Relaxed surfaces of SnPtTe (P213)

Miller indices refer to the conventional cell with roughly a = 6.5 Å. A slab's termination, or an adsorbate's site, needn't be the most stable one. Unless it was free, the lattice is the bulk crystal's, which may come from another functional.

A (100) slab (8 Pt, 8 Sn and 8 Te atoms), relaxed in r2SCAN:
24
Lattice="6.5441 0 0 0 6.5441 0 0 0 25.7578" pbc="T T F"
Te 3.877 5.865 7.163
Sn 0.49 0.679 7.453
Pt 4.756 1.691 8.123
Pt 1.578 4.983 8.174
Te 2.374 2.517 8.701
Sn 5.643 4.121 8.705
Te 5.896 0.767 10.438
Sn 2.67 5.77 10.481
Pt 5.031 4.87 11.239
Pt 1.785 1.629 11.264
Te 0.947 4.084 12.033
Sn 4.208 2.461 12.053
Sn 0.936 0.811 13.705
Te 4.219 5.732 13.725
Pt 5.057 1.643 14.494
Pt 1.759 4.947 14.519
Te 2.624 2.505 15.32
Sn 5.942 4.046 15.277
Te 5.646 0.755 17.057
Sn 2.371 5.695 17.053
Pt 1.483 1.581 17.635
Pt 4.85 4.834 17.584
Sn 3.762 2.593 18.305
Te 0.605 3.951 18.594

A (201) slab (16 Pt, 16 Sn and 16 Te atoms), relaxed in r2SCAN:
48
Lattice="6.5441 0 0 0 14.6331 0 0 0 26.006" pbc="T T F"
Te 2.132 1.357 8.058
Sn 3.219 12.45 8.224
Te 6.331 13.332 8.244
Te 3.807 4.879 8.269
Sn 4.358 8.578 8.294
Pt 4.4 0.365 8.765
Pt 1.465 3.799 8.785
Te 1.106 9.425 8.784
Sn 5.572 2.737 9.05
Pt 5.333 10.938 8.982
Sn 0.567 6.315 9.172
Pt 1.741 13.95 10.004
Pt 4.726 6.671 10.134
Sn 2.478 3.325 11.24
Te 4.002 10.627 11.169
Te 2.358 6.973 11.278
Sn 4.072 14.315 11.266
Pt 1.546 9.523 11.521
Pt 4.869 2.224 11.589
Sn 0.753 12.083 11.663
Te 0.79 1.105 11.845
Sn 5.652 8.424 11.924
Te 5.683 4.761 11.977
Pt 4.926 12.467 12.928
Pt 1.654 5.093 13.078
Te 2.411 12.798 14.028
Sn 2.38 9.136 14.082
Te 4.062 1.821 14.161
Sn 4.025 5.476 14.343
Pt 1.597 0.702 14.417
Pt 4.818 8.037 14.485
Sn 0.8 3.245 14.74
Te 5.63 10.586 14.728
Te 0.73 6.933 14.837
Sn 5.75 14.235 14.766
Pt 1.453 10.888 15.871
Pt 5.013 3.61 16.002
Sn 3.839 11.245 16.834
Sn 2.3 0.19 16.956
Pt 2.061 6.622 17.024
Pt 1.128 2.562 17.241
Te 4.378 8.135 17.222
Pt 4.737 13.761 17.221
Sn 1.086 8.982 17.712
Te 0.535 12.681 17.737
Te 3.059 4.228 17.762
Sn 6.491 5.11 17.782
Te 5.404 1.569 17.948

A (210) slab (16 Pt, 16 Sn and 16 Te atoms), relaxed in r2SCAN:
48
Lattice="6.5441 0 0 0 14.6331 0 0 0 25.2614" pbc="T T F"
Sn 4.643 10.464 7.111
Te 5.971 5.624 7.638
Te 3.975 2.011 7.752
Pt 4.776 7.96 7.836
Sn 5.82 14.482 7.779
Pt 1.658 0.844 7.876
Te 2.256 7.846 8.346
Te 0.783 11.184 8.456
Pt 4.855 12.356 8.98
Pt 1.675 5.338 9.069
Sn 0.734 2.866 9.348
Sn 2.445 13.446 9.336
Sn 4.159 4.904 9.909
Sn 5.697 8.378 10.216
Pt 4.901 2.317 10.397
Pt 1.555 9.486 10.448
Te 4.015 10.606 10.814
Te 5.705 14.328 10.834
Te 2.436 1.857 11.466
Te 0.786 5.466 11.571
Pt 4.876 6.58 11.916
Pt 1.619 13.863 11.864
Sn 0.728 11.344 12.207
Sn 2.433 7.681 12.28
Sn 5.705 2.562 12.981
Sn 4 13.533 13.054
Pt 1.604 3.663 13.346
Pt 4.891 11.013 13.397
Te 4.058 4.777 13.69
Te 5.708 8.386 13.795
Te 2.433 10.548 14.428
Te 0.743 14.271 14.447
Pt 4.827 0.757 14.813
Pt 1.628 7.926 14.864
Sn 2.425 1.865 15.046
Sn 0.887 5.34 15.353
Sn 4.006 7.378 15.913
Sn 5.717 11.43 15.926
Pt 4.947 4.905 16.192
Pt 1.583 12.521 16.282
Te 4.055 13.692 16.805
Te 5.528 2.397 16.916
Pt 1.504 2.283 17.426
Pt 4.931 9.399 17.385
Te 0.703 8.232 17.509
Sn 2.548 10.394 17.483
Te 2.699 4.619 17.624
Sn 1.371 14.413 18.151

A (110) slab (12 Pt, 12 Sn and 12 Te atoms), relaxed in r2SCAN:
36
Lattice="6.5441 0 0 0 9.2548 0 0 0 28.1983" pbc="T T F"
Te 5.876 7.79 7.079
Te 4.043 3.404 8.154
Sn 5.889 1.128 8.519
Pt 1.674 2.358 8.543
Pt 1.518 7.11 8.478
Sn 0.731 4.734 9.261
Sn 4.076 7.012 9.347
Pt 4.905 4.665 10.507
Sn 2.52 1.138 10.674
Te 0.796 8.103 10.741
Pt 4.892 9.241 10.693
Te 2.421 4.641 11.704
Te 5.731 2.358 11.765
Pt 1.64 2.306 12.919
Sn 5.71 5.746 12.876
Pt 1.614 6.921 13.002
Te 4.076 8.088 12.99
Sn 0.791 0 14.101
Sn 4.063 2.313 14.097
Te 0.804 3.48 15.208
Pt 4.886 4.647 15.196
Pt 4.912 0.007 15.279
Sn 2.438 5.822 15.322
Te 2.459 9.21 16.433
Te 5.693 6.928 16.494
Sn 5.792 1.176 17.525
Pt 1.62 2.328 17.505
Te 4.068 3.465 17.457
Pt 1.633 6.903 17.691
Sn 0.804 4.557 18.851
Sn 4.003 6.834 18.938
Sn 2.617 1.186 19.679
Pt 4.79 4.458 19.72
Pt 4.946 9.21 19.656
Te 0.771 8.164 20.045
Te 2.603 3.779 21.119
